Relaxed surfaces of Hf3Fe6H8 (I41/a)

Miller indices refer to the conventional cell with roughly a = 5.2 Å, c = 22.1 Å. A slab's termination, or an adsorbate's site, needn't be the most stable one. Unless it was free, the lattice is the bulk crystal's, which may come from another functional.

A (001) slab (24 Fe, 32 H and 12 Hf atoms, net moment 62.4 μB), relaxed in r2SCAN with the first 28 atoms held:
68
Lattice="7.4291 0 0 0 7.4291 0 0 0 25.3691" pbc="T T F"
H 6.515 0.442 10.822
H 2.772 1.416 10.822
H 2.8 4.156 10.822
H 6.486 5.13 10.822
Fe 1.857 0 11.275
Fe 0 1.857 11.275
Fe 5.572 3.715 11.275
Fe 3.715 5.572 11.275
H 4.658 2.299 11.727
H 0.914 3.273 11.727
H 0.943 6.014 11.727
H 4.629 6.987 11.727
Hf 2.786 2.786 12.228
Hf 6.5 6.5 12.228
Fe 5.589 1.864 13.141
Fe 7.412 3.707 13.141
Fe 1.875 5.579 13.141
Fe 3.697 7.422 13.141
H 1.409 2.796 13.672
H 4.163 2.776 13.672
H 0.448 6.491 13.672
H 5.124 6.51 13.672
Hf 0.929 0.929 14.095
Hf 4.643 4.643 14.095
H 2.796 0.448 14.518
H 6.491 1.409 14.518
H 6.51 4.163 14.518
H 2.776 5.124 14.518
H 3.833 0.114 7.141
H 5.454 1.743 7.141
H 0.118 3.829 7.141
H 1.739 5.458 7.141
H 1.951 1.953 7.656
H 3.621 3.619 7.656
H 5.665 5.668 7.656
H 7.336 7.333 7.656
Fe 5.53 0.037 7.775
Fe 3.756 1.82 7.775
Fe 1.816 3.752 7.775
Fe 0.042 5.535 7.775
Hf 6.5 2.786 8.593
Hf 2.786 6.5 8.593
Fe 0.034 0.019 9.421
Fe 1.823 1.838 9.421
Fe 3.749 3.734 9.421
Fe 5.538 5.553 9.421
Hf 4.643 0.929 10.351
Hf 0.929 4.643 10.351
Fe 5.557 0.022 15.002
Fe 3.729 1.835 15.002
Fe 1.843 3.737 15.002
Fe 0.015 5.55 15.002
Hf 6.5 2.786 16.105
Hf 2.786 6.5 16.105
Fe 1.911 1.934 16.729
Fe 3.661 3.638 16.729
Fe 5.625 5.649 16.729
Fe 7.376 7.352 16.729
Hf 4.643 0.929 17.371
Hf 0.929 4.643 17.371
H 2.688 0.599 17.588
H 6.598 1.258 17.588
H 0.545 2.706 17.597
H 5.027 2.866 17.597
H 6.403 4.314 17.588
H 2.883 4.973 17.588
H 4.259 6.42 17.597
H 1.313 6.581 17.597

A (112) slab (36 Fe, 48 H and 18 Hf atoms, net moment 94.3 μB), relaxed in r2SCAN with the first 40 atoms held:
102
Lattice="7.4291 0 0 0 11.8771 0 0 0 25.9875" pbc="T T F"
H 6.014 4.331 11.028
Fe 1.85 1.848 11.155
H 6.491 6.333 11.166
Fe 5.589 7.784 11.165
H 4.658 9.262 11.194
H 4.633 1.198 11.431
Hf 6.5 0.646 11.755
Fe 0 3.615 11.755
Hf 0.929 6.584 11.755
Fe 0 9.554 11.755
H 2.796 6.032 12.079
H 0.939 0.898 12.344
H 2.772 9.845 12.316
Fe 1.84 11.324 12.345
Fe 5.579 5.382 12.355
H 1.416 2.899 12.482
H 4.156 2.89 12.509
Hf 2.786 4.23 12.935
Fe 3.697 7.198 12.942
Hf 4.643 10.169 12.935
Fe 3.722 1.257 12.952
H 6.515 9.541 13.241
H 3.266 11.543 13.377
H 6.02 11.537 13.396
Fe 5.572 3.034 13.519
Fe 1.857 8.973 13.519
H 5.124 6.409 13.642
H 0.448 6.402 13.661
H 4.629 8.405 13.797
Hf 0.929 1.838 14.103
Fe 7.422 4.812 14.086
Hf 6.5 7.777 14.103
Fe 0.017 10.747 14.096
H 6.987 3.178 14.529
H 2.299 3.169 14.556
Fe 5.565 0.687 14.683
H 2.776 5.171 14.695
Fe 1.875 6.622 14.693
H 0.943 8.1 14.722
H 0.919 0.036 14.959
H 4.66 1.439 7.464
H 5.505 4.675 7.63
H 3.307 6.366 7.603
Fe 5.385 2.953 7.946
H 6.685 7.025 8.217
H 5.466 10.825 8.332
Hf 2.853 2.022 8.494
Fe 3.903 4.81 8.455
Hf 4.724 7.667 8.521
H 0.635 3.819 8.616
H 2.152 9.932 8.639
Fe 3.723 10.579 8.608
Fe 5.425 0.691 8.908
Fe 2.084 6.412 8.899
Hf 6.604 5.251 9.406
Fe 7.411 2.428 9.486
Fe 7.307 8.095 9.515
Hf 0.878 11.303 9.512
H 6.923 0.816 9.725
H 2.268 0.753 9.852
Fe 1.796 4.124 9.919
H 1.473 7.567 9.991
Fe 5.58 10.177 9.981
H 0.809 9.467 10.163
H 4.045 7.551 10.297
Hf 2.744 9.04 10.544
Fe 3.677 0.053 10.589
Hf 4.665 3.022 10.644
Fe 3.752 5.891 10.611
H 3.201 4.28 11.003
Hf 4.646 5.348 15.242
Fe 3.706 2.426 15.26
Fe 3.673 8.388 15.293
Hf 2.711 11.268 15.309
H 6.542 4.872 15.58
H 4.643 11.523 15.676
Fe 1.876 4.276 15.918
H 5.213 1.844 15.965
H 6.532 8.65 16.005
Fe 5.626 10.113 15.971
Fe 0.033 0.107 16.44
Hf 1.025 8.907 16.444
Hf 6.659 3.121 16.497
Fe 0.078 5.989 16.479
Fe 5.437 7.599 16.836
Fe 1.992 1.832 16.899
H 1.47 10.859 16.914
H 0.73 4.461 17.23
H 6.211 11.091 17.344
Hf 4.597 0.605 17.376
Hf 2.891 6.662 17.413
H 0.282 1.54 17.479
Fe 3.772 3.552 17.456
H 0.826 7.158 17.542
Fe 3.71 9.658 17.456
Fe 5.255 5.387 17.967
H 2.337 8.587 18.046
H 5.491 3.58 18.153
H 3.226 1.968 18.257
H 4.769 7.069 18.372
H 3.578 5.025 18.545
H 3.962 10.988 18.574
